Relaxed structures: In0.25Ga0.75As/In0.1875Al0.3125Ga0.5As on In0.25Al0.75As(001)

Each layer is strained to the substrate's lattice, and an alloy is one quasirandom cell.

A superlattice of the two layers (Al8As48Ga29In11), relaxed in r2SCAN:
96
Lattice="8.1614 0 0 0 8.1614 0 0 0 34.3629" pbc="T T T"
Ga 4.125 4.081 0.721
Ga 8.11 4.079 0.669
Ga 4.136 8.16 0.688
In 8.112 8.156 0.672
As 2.024 4.079 1.987
As 2.135 8.16 2.057
As 6.035 0.005 2.248
As 6.128 4.073 2.178
In 2.048 2.057 3.612
Ga 6.105 2.052 3.636
In 2.048 6.101 3.61
Ga 6.105 6.106 3.599
As 4.165 2.049 5.132
As 8.071 2.037 5.113
As 4.185 6.107 5.097
As 8.05 6.12 5.078
Ga 4.128 4.095 6.485
Ga 8.106 4.096 6.482
Ga 4.13 8.141 6.487
Ga 8.108 8.142 6.484
As 2.047 4.164 7.79
As 2.037 8.069 7.809
As 6.105 4.079 7.925
As 6.122 8.16 7.942
In 2.056 2.046 9.31
Ga 6.106 2.05 9.318
Ga 2.056 6.104 9.287
Ga 6.11 6.108 9.309
As 8.153 6.037 10.661
As 4.096 6.129 10.727
As 4.187 2.026 10.82
As 8.055 2.127 10.755
Ga 4.126 4.099 12.141
Ga 8.102 4.106 12.172
Ga 4.14 8.137 12.194
In 8.106 8.137 12.202
As 2.05 4.083 13.438
As 6.089 4.106 13.644
As 2.143 8.159 13.57
As 6.024 8.144 13.774
In 2.078 2.084 15.092
Ga 6.076 2.081 15.096
In 2.079 6.078 15.097
Ga 6.075 6.086 15.129
As 8.062 2.141 16.526
As 8.068 6.02 16.536
As 4.176 2.052 16.651
As 4.169 6.114 16.663
Al 4.125 0.003 18.04
In 8.126 0.001 18.014
Ga 4.122 4.081 18.032
Al 8.121 4.079 18.01
As 2.048 4.094 19.363
As 6.114 4.083 19.458
As 2.134 8.155 19.47
As 6.034 8.161 19.562
Ga 2.071 2.077 20.788
Al 2.07 6.092 20.827
Ga 6.09 2.073 20.881
Ga 6.09 6.089 20.893
As 0.033 2.127 22.159
As 0.018 6.028 22.193
As 4.046 2.055 22.26
As 4.063 6.113 22.295
In 0.036 0.013 23.672
Ga 4.056 0.021 23.673
Ga 0.03 4.059 23.655
Ga 4.058 4.066 23.665
As 6.114 3.994 25
As 6.031 0.097 25.105
As 2.055 4.08 25.099
As 2.142 8.159 25.21
Al 2.069 2.071 26.532
Ga 6.081 2.079 26.526
Al 2.077 6.089 26.54
In 6.086 6.093 26.544
As -0.001 2.135 27.868
As 4.072 2.054 27.979
As 0.105 6.027 27.964
As 3.978 6.12 28.074
In 0.028 0.027 29.412
Al 4.058 0.026 29.421
Al 0.024 4.057 29.394
Ga 4.059 4.063 29.405
As 2.052 4.063 30.826
As 6.11 4.079 30.751
As 2.141 0.021 30.945
As 6.029 0.003 30.866
Ga 6.087 2.079 32.193
Al 2.075 6.087 32.249
Ga 6.085 6.083 32.192
Ga 2.078 2.081 32.287
As 8.135 6.024 33.541
As 8.128 2.131 33.556
As 4.122 2.062 33.678
As 4.111 6.099 33.665
